Relaxed surfaces of Al4GeTe2Si (I-42m)

Miller indices refer to the conventional cell with roughly a = 5.9 Å, c = 11.7 Å. A slab's termination, or an adsorbate's site, needn't be the most stable one. Unless it was free, the lattice is the bulk crystal's, which may come from another functional.

A (001) slab (12 Al, 3 Ge, 3 Si and 6 Te atoms), relaxed in r2SCAN+rVV10:
24
Lattice="5.9457 0 0 0 5.9457 0 0 0 32.136" pbc="T T F"
Te 0 2.973 7.007
Al 4.751 1.762 8.934
Al 1.195 4.184 8.934
Si 0 0 10.101
Ge 2.973 2.973 10.089
Al 1.502 1.459 11.35
Al 4.444 4.487 11.35
Te 2.973 0 13.099
Te 0 2.973 13.081
Al 4.462 1.503 14.825
Al 1.484 4.443 14.825
Ge 0 0 16.068
Si 2.973 2.973 16.068
Al 1.484 1.503 17.311
Al 4.462 4.443 17.311
Te 2.973 0 19.037
Te 0 2.973 19.055
Al 4.444 1.459 20.786
Al 1.502 4.487 20.786
Si 0 0 22.035
Ge 2.973 2.973 22.047
Al 1.195 1.762 23.202
Al 4.751 4.184 23.202
Te 0 2.973 25.129

A (001) slab (24 Al, 6 Ge, 6 Si and 12 Te atoms), relaxed in r2SCAN+rVV10 with the first 24 atoms held:
48
Lattice="8.4085 0 0 0 8.4085 0 0 0 30.3998" pbc="T T F"
Te 2.102 2.102 11.352
Te 6.306 2.102 11.352
Te 2.102 6.306 11.352
Te 6.306 6.306 11.352
Al 0 2.092 13.089
Al 4.204 2.112 13.089
Al 0 6.316 13.089
Al 4.204 6.296 13.089
Si 0 0 14.332
Ge 4.204 0 14.332
Ge 0 4.204 14.332
Si 4.204 4.204 14.332
Al 2.092 0 15.575
Al 6.316 0 15.575
Al 2.112 4.204 15.575
Al 6.296 4.204 15.575
Te 2.102 2.102 17.311
Te 6.306 2.102 17.311
Te 2.102 6.306 17.311
Te 6.306 6.306 17.311
Al 0 2.112 19.047
Al 4.204 2.092 19.047
Al 0 6.296 19.047
Al 4.204 6.316 19.047
Al 4.992 2.091 7.485
Al 7.624 2.113 7.487
Al 0.785 6.295 7.487
Al 3.417 6.317 7.485
Ge 0 0 8.33
Si 4.204 0 8.339
Si 0 4.204 8.344
Ge 4.204 4.204 8.325
Al 2.115 0.056 9.586
Al 2.093 4.148 9.586
Al 6.315 4.261 9.586
Al 6.294 8.352 9.586
Ge 4.204 4.204 20.148
Si 4.204 0 20.161
Ge 0 0 20.416
Si 0 4.204 20.413
Al 2.246 0.001 21.56
Al 6.163 -0.001 21.56
Al 2.228 4.206 21.555
Al 6.18 4.203 21.555
Te 2.769 2.106 23.256
Te 5.633 2.103 23.256
Te 2.775 6.305 23.256
Te 5.64 6.303 23.256

A (102) slab (20 Al, 5 Ge, 5 Si and 10 Te atoms), relaxed in r2SCAN+rVV10:
40
Lattice="5.9457 0 0 0 16.8353 0 0 0 23.036" pbc="T T F"
Ge 0.173 16.711 6.896
Si 0.142 8.309 6.952
Te 5.927 4.206 7.196
Te 5.912 12.614 7.198
Al 4.945 1.8 7.767
Al 4.943 10.209 7.795
Al 4.67 6.57 7.867
Al 4.658 14.978 7.871
Al 1.299 8.234 9.098
Al 1.311 16.645 9.113
Te 2.843 2.084 9.416
Ge 2.82 6.328 9.413
Te 2.835 10.503 9.422
Si 2.82 14.748 9.411
Al 1.336 4.379 9.533
Al 1.347 12.81 9.52
Al 4.352 6.157 11.338
Al 4.335 14.583 11.322
Te 5.868 0.008 11.515
Si 5.848 4.218 11.518
Te 5.868 8.428 11.52
Ge 5.848 12.636 11.518
Al 4.352 2.279 11.698
Al 4.335 10.688 11.714
Al 1.336 4.057 13.503
Al 1.347 12.461 13.516
Ge 2.82 2.108 13.623
Te 2.843 6.352 13.62
Si 2.82 10.523 13.625
Te 2.835 14.768 13.614
Al 1.299 0.202 13.938
Al 1.311 8.626 13.923
Al 4.67 1.866 15.169
Al 4.658 10.293 15.165
Al 4.943 15.062 15.241
Al 4.945 6.636 15.269
Te 5.927 4.23 15.84
Te 5.912 12.657 15.838
Si 0.142 0.127 16.084
Ge 0.173 8.56 16.14

A (110) slab (12 Al, 3 Ge, 3 Si and 6 Te atoms), relaxed in r2SCAN+rVV10:
24
Lattice="7.2926 0 0 -2.445 6.8705 0 0 0 26.8727" pbc="T T F"
Te -1.033 3.088 6.747
Al 4.525 4.282 8.163
Al 0.209 2.225 8.851
Si 2.412 3.405 9.14
Ge 4.68 6.606 9.114
Al 2.508 5.727 9.727
Te 6.107 3.202 11.234
Al 3.384 2.791 11.308
Al -1.719 5.906 11.325
Te 3.289 0.041 11.396
Al 0.154 2.247 13.436
Ge 2.327 3.419 13.436
Al 2.345 5.875 13.436
Si 4.639 6.696 13.436
Te 3.289 0.041 15.476
Al -1.719 5.906 15.547
Al 3.384 2.791 15.565
Te 6.107 3.202 15.639
Al 2.508 5.727 17.145
Si 2.412 3.405 17.732
Ge 4.68 6.606 17.759
Al 0.209 2.225 18.022
Al 4.525 4.282 18.71
Te -1.033 3.088 20.126

A (103) slab (32 Al, 8 Ge, 8 Si and 16 Te atoms), relaxed in r2SCAN+rVV10 with the first 22 atoms held:
64
Lattice="11.1303 0 0 3.1761 11.4594 0 0 0 27.4722" pbc="T T F"
Al 7.038 2.669 11.471
Al 8.626 8.399 11.471
Te 8.769 0.654 12.085
Te 10.357 6.384 12.085
Al 11.283 1.508 12.706
Al 12.871 7.237 12.706
Ge 3.204 5.282 12.91
Ge 4.792 11.012 12.91
Al 3.877 0.475 13.114
Al 5.465 6.205 13.114
Te 7.181 4.18 13.736
Te 8.769 9.909 13.736
Al 9.702 5.016 14.35
Al 11.29 10.746 14.35
Si 11.158 3.077 14.562
Si 12.746 8.807 14.562
Al 2.274 3.99 14.774
Al 3.862 9.72 14.774
Te 4.005 1.975 15.388
Te 5.593 7.705 15.388
Al 6.519 2.828 16.009
Al 8.107 8.558 16.009
Te 5.515 1.541 6.998
Si 9.434 0.189 7.596
Si 11.119 5.921 7.62
Al 7.822 1.948 8.075
Al 10.246 7.947 8.439
Te 3.941 4.931 8.633
Te 5.543 10.692 8.619
Al 0.251 0.814 8.775
Al 1.906 6.588 8.861
Al 4.808 0.355 9.186
Ge 7.989 3.942 9.532
Al 10.237 4.946 9.72
Al 6.279 5.668 9.704
Ge 9.462 9.837 9.659
Al 11.805 10.715 9.676
Te 0.811 2.885 10.42
Te 13.527 8.657 10.46
Al 3.398 3.69 11.025
Al 4.983 9.511 10.967
Si 4.806 1.712 11.238
Si 6.371 7.517 11.249
Ge 7.943 0.84 16.232
Ge 9.591 6.623 16.234
Al 10.177 1.837 16.444
Al 11.833 7.609 16.489
Te 2.463 5.544 17.033
Te 4.019 11.251 17.031
Al 4.991 6.393 17.744
Al 3.391 0.683 17.775
Al 8.722 4.966 17.782
Si 8.117 10.21 17.8
Si 6.377 4.379 17.93
Al 10.382 11.139 18.293
Al 1.872 3.482 18.654
Al 3.383 9.249 18.699
Te 10.369 3.153 18.83
Te 11.915 8.92 18.85
Al 6.516 8.992 19.038
Al 5.494 2.605 19.388
Ge 3.177 1.908 19.906
Ge 4.74 7.654 19.928
Te 7.228 1.044 20.488
